Relaxed structures from a DFT study of TiCl4 adsorbed on bare Ru(0001)

They can include metastable forms and reference structures, such as a clean host or a free molecule. Learned potentials proposed many of the starting structures, and made any amorphous part.

A slab (Cl4Ru64Ti), relaxed in r2SCAN+rVV10 with the first 32 atoms held:
69
Lattice="10.788 0 0 -5.394 9.3427 0 0 0 27" pbc="T T F"
Ru 0 1.557 5
Ru 2.697 1.557 5
Ru 5.394 1.557 5
Ru 8.091 1.557 5
Ru -1.349 3.893 5
Ru 1.349 3.893 5
Ru 4.045 3.893 5
Ru 6.743 3.893 5
Ru -2.697 6.229 5
Ru 0 6.229 5
Ru 2.697 6.229 5
Ru 5.394 6.229 5
Ru -4.045 8.564 5
Ru -1.349 8.564 5
Ru 1.349 8.564 5
Ru 4.045 8.564 5
Ru 1.349 0.779 7.126
Ru 4.045 0.779 7.126
Ru 6.743 0.779 7.126
Ru 9.44 0.779 7.126
Ru 0 3.114 7.126
Ru 2.697 3.114 7.126
Ru 5.394 3.114 7.126
Ru 8.091 3.114 7.126
Ru -1.349 5.45 7.126
Ru 1.349 5.45 7.126
Ru 4.045 5.45 7.126
Ru 6.743 5.45 7.126
Ru -2.697 7.786 7.126
Ru 0 7.786 7.126
Ru 2.697 7.786 7.126
Ru 5.394 7.786 7.126
Ru -0.004 1.56 9.2
Ru 2.721 1.567 9.211
Ru 2.707 6.223 9.25
Ru -4.041 8.54 9.211
Ru -1.347 8.564 9.248
Ru 8.092 1.547 9.252
Ru 5.405 1.558 9.257
Ru -1.339 3.898 9.252
Ru 1.357 3.888 9.269
Ru 4.053 3.894 9.26
Ru 6.748 3.89 9.274
Ru -2.692 6.22 9.257
Ru 0.01 6.222 9.25
Ru 5.397 6.223 9.26
Ru 1.36 8.56 9.25
Ru 4.055 8.561 9.27
Ru 1.361 0.772 11.239
Ru 4.073 0.744 11.322
Ru 6.746 0.777 11.283
Ru 9.423 0.792 11.315
Ru -0.02 3.124 11.314
Ru 5.414 3.128 11.298
Ru 8.059 3.134 11.289
Ru -1.344 5.449 11.283
Ru 6.741 5.427 11.298
Ru 1.354 5.474 11.296
Ru 4.047 5.45 11.294
Ru -2.652 7.782 11.322
Ru 0.033 7.767 11.285
Ru 2.68 7.77 11.297
Ru 2.704 3.125 11.357
Ru 5.39 7.776 11.357
Ti 1.273 0.828 13.422
Cl -0.86 2.058 13.508
Cl -1.977 8.942 13.521
Cl 2.488 2.857 13.835
Cl 5.525 8.101 13.838

A slab (Cl4Ru64Ti), relaxed in rev-vdW-DF2 with the first 32 atoms held:
69
Lattice="10.8452 0 0 -5.4226 9.3922 0 0 0 27.1431" pbc="T T F"
Ru 0 1.565 5.026
Ru 2.711 1.565 5.026
Ru 5.423 1.565 5.026
Ru 8.134 1.565 5.026
Ru -1.356 3.914 5.026
Ru 1.356 3.914 5.026
Ru 4.066 3.914 5.026
Ru 6.779 3.914 5.026
Ru -2.711 6.262 5.026
Ru 0 6.262 5.026
Ru 2.711 6.262 5.026
Ru 5.423 6.262 5.026
Ru -4.066 8.609 5.026
Ru -1.356 8.609 5.026
Ru 1.356 8.609 5.026
Ru 4.066 8.609 5.026
Ru 1.356 0.783 7.164
Ru 4.066 0.783 7.164
Ru 6.779 0.783 7.164
Ru 9.49 0.783 7.164
Ru 0 3.131 7.164
Ru 2.711 3.131 7.164
Ru 5.423 3.131 7.164
Ru 8.134 3.131 7.164
Ru -1.356 5.479 7.164
Ru 1.356 5.479 7.164
Ru 4.066 5.479 7.164
Ru 6.779 5.479 7.164
Ru -2.711 7.827 7.164
Ru 0 7.827 7.164
Ru 2.711 7.827 7.164
Ru 5.423 7.827 7.164
Ru 5.428 6.247 9.25
Ru 0.007 1.556 9.298
Ru 2.72 1.562 9.303
Ru 5.429 1.557 9.32
Ru 8.138 1.562 9.301
Ru -1.351 3.914 9.296
Ru 1.366 3.913 9.298
Ru 4.065 3.906 9.297
Ru 6.793 3.904 9.299
Ru -2.709 6.259 9.315
Ru 0.007 6.26 9.295
Ru 2.72 6.258 9.316
Ru -4.042 8.613 9.258
Ru -1.344 8.602 9.308
Ru 1.359 8.601 9.308
Ru 4.055 8.613 9.259
Ru 2.713 3.128 11.346
Ru 5.426 3.082 11.347
Ru 8.138 3.127 11.344
Ru 0.004 3.173 11.346
Ru 5.427 7.833 11.296
Ru 1.343 0.82 11.384
Ru 4.09 0.785 11.357
Ru 6.764 0.786 11.357
Ru 9.509 0.821 11.386
Ru 4.071 5.449 11.375
Ru 6.778 5.449 11.374
Ru -1.333 5.467 11.356
Ru 1.337 5.464 11.358
Ru -2.697 7.822 11.417
Ru 0.003 7.82 11.354
Ru 2.704 7.821 11.419
Ti 5.42 7.72 13.493
Cl -0.003 0.808 13.574
Cl 5.426 5.253 13.558
Cl -3.053 7.776 13.892
Cl 3.049 7.769 13.894

A slab (Cl4Ru64Ti), relaxed in vdW-DF2 with the first 32 atoms held:
69
Lattice="11.1785 0 0 -5.5893 9.6809 0 0 0 27.9774" pbc="T T F"
Ru 0 1.613 5.181
Ru 2.795 1.613 5.181
Ru 5.589 1.613 5.181
Ru 8.384 1.613 5.181
Ru -1.398 4.034 5.181
Ru 1.398 4.034 5.181
Ru 4.191 4.034 5.181
Ru 6.987 4.034 5.181
Ru -2.795 6.455 5.181
Ru 0 6.455 5.181
Ru 2.795 6.455 5.181
Ru 5.589 6.455 5.181
Ru -4.191 8.874 5.181
Ru -1.398 8.874 5.181
Ru 1.398 8.874 5.181
Ru 4.191 8.874 5.181
Ru 1.398 0.807 7.384
Ru 4.191 0.807 7.384
Ru 6.987 0.807 7.384
Ru 9.782 0.807 7.384
Ru 0 3.227 7.384
Ru 2.795 3.227 7.384
Ru 5.589 3.227 7.384
Ru 8.384 3.227 7.384
Ru -1.398 5.647 7.384
Ru 1.398 5.647 7.384
Ru 4.191 5.647 7.384
Ru 6.987 5.647 7.384
Ru -2.795 8.068 7.384
Ru 0 8.068 7.384
Ru 2.795 8.068 7.384
Ru 5.589 8.068 7.384
Ru 5.594 6.444 9.534
Ru -4.172 8.876 9.548
Ru 4.184 8.875 9.549
Ru 0.006 1.606 9.583
Ru 2.802 1.609 9.59
Ru 5.596 1.605 9.603
Ru 8.389 1.609 9.59
Ru -1.394 4.035 9.579
Ru 1.407 4.035 9.581
Ru 4.189 4.024 9.581
Ru 7.002 4.023 9.584
Ru -2.797 6.453 9.607
Ru 0.006 6.453 9.578
Ru 2.806 6.453 9.608
Ru -1.388 8.865 9.597
Ru 1.401 8.864 9.595
Ru 4.219 0.81 11.701
Ru 6.968 0.811 11.701
Ru 1.387 0.854 11.721
Ru 9.799 0.855 11.723
Ru 2.797 3.225 11.69
Ru 5.593 3.173 11.687
Ru 8.387 3.224 11.689
Ru 0.004 3.275 11.686
Ru -1.375 5.635 11.7
Ru 1.376 5.632 11.702
Ru 4.194 5.613 11.712
Ru 6.986 5.612 11.713
Ru 0.002 8.06 11.698
Ru 5.593 8.07 11.691
Ru -2.775 8.063 11.766
Ru 2.78 8.062 11.768
Ti 5.587 8.001 13.942
Cl -0.018 0.822 14.102
Cl 5.605 5.502 14.092
Cl -3.174 8.041 14.361
Cl 3.17 8.012 14.362
